Relaxed crystal structures

VMoSe2S2 (P-6m2), relaxed in r2SCAN+rVV10:
{"group": "P-6m2", "cell": {"a": 3.249, "c": 12.573}, "sites": [["V", "1a", 0, 0, 0], ["Mo", "1d", "1/3", "2/3", 0.5], ["Se", "2g", 0, 0, 0.3667], ["S", "2h", "1/3", "2/3", 0.1163]]}

Li4VS4 (Pnma), relaxed in r2SCAN+rVV10:
{"group": "Pnma", "cell": {"a": 14.058, "b": 7.687, "c": 6.113}, "sites": [["Li", "4a", 0, 0, 0], ["Li", "4c", 0.091, 0.25, 0.3694], ["Li", "8d", 0.1771, 0.0024, 0.8084], ["V", "4c", 0.4127, 0.25, 0.8539], ["S", "4c", 0.0635, 0.25, 0.7614], ["S", "4c", 0.4202, 0.25, 0.2135], ["S", "8d", 0.1573, 0.5155, 0.2173]]}

Pa2VS6 (P21/c), relaxed in r2SCAN+rVV10:
{"group": "P2_1/c", "cell": {"a": 6.022, "b": 6.975, "c": 10.45, "beta": 124.64}, "sites": [["Pa", "4e", 0.2984, 0.1226, 0.7537], ["V", "2a", 0, 0, 0], ["S", "4e", 0.1192, 0.0379, 0.2607], ["S", "4e", 0.2144, 0.6856, 0.0622], ["S", "4e", 0.3973, 0.1742, 0.0594]]}

Pa2VS6 (C2/m), relaxed in r2SCAN+rVV10:
{"group": "C2/m", "cell": {"a": 11.326, "b": 3.798, "c": 8.455, "beta": 90.31}, "sites": [["V", "2a", 0, 0, 0], ["Pa", "4i", 0.2563, 0, 0.2636], ["S", "4i", 0.9226, 0, 0.2646], ["S", "4i", 0.6458, 0, 0.43], ["S", "4i", 0.642, 0, 0.0537]]}

Ba2VS4 (P21/m), relaxed in r2SCAN+rVV10:
{"group": "P2_1/m", "cell": {"a": 6.695, "b": 6.661, "c": 8.994, "beta": 109.62}, "sites": [["Ba", "2e", 0.194, 0.25, 0.4167], ["Ba", "2e", 0.2929, 0.25, 0.9631], ["V", "2e", 0.704, 0.25, 0.7857], ["S", "2e", 0.858, 0.25, 0.0465], ["S", "2e", 0.9176, 0.25, 0.6438], ["S", "4f", 0.4866, 0.5044, 0.7211]]}

Ba2VS4 (Pnma), relaxed in r2SCAN+rVV10:
{"group": "Pnma", "cell": {"a": 9.077, "b": 6.687, "c": 12.162}, "sites": [["Ba", "4c", 0.6375, 0.25, 0.4098], ["Ba", "4c", -0.0257, 0.25, 0.6711], ["V", "4c", 0.2307, 0.25, 0.4257], ["S", "4c", -0.0112, 0.25, 0.4038], ["S", "4c", 0.3051, 0.25, 0.5977], ["S", "8d", 0.3346, 0.9924, 0.3499]]}

RhV2S4 (C2/m), relaxed in r2SCAN+rVV10:
{"group": "C2/m", "cell": {"a": 12.245, "b": 3.384, "c": 5.924, "beta": 115.78}, "sites": [["Rh", "2a", 0, 0, 0], ["V", "4i", 0.2622, 0, 0.3003], ["S", "4i", 0.1121, 0, 0.4459], ["S", "4i", 0.364, 0, 0.0217]]}
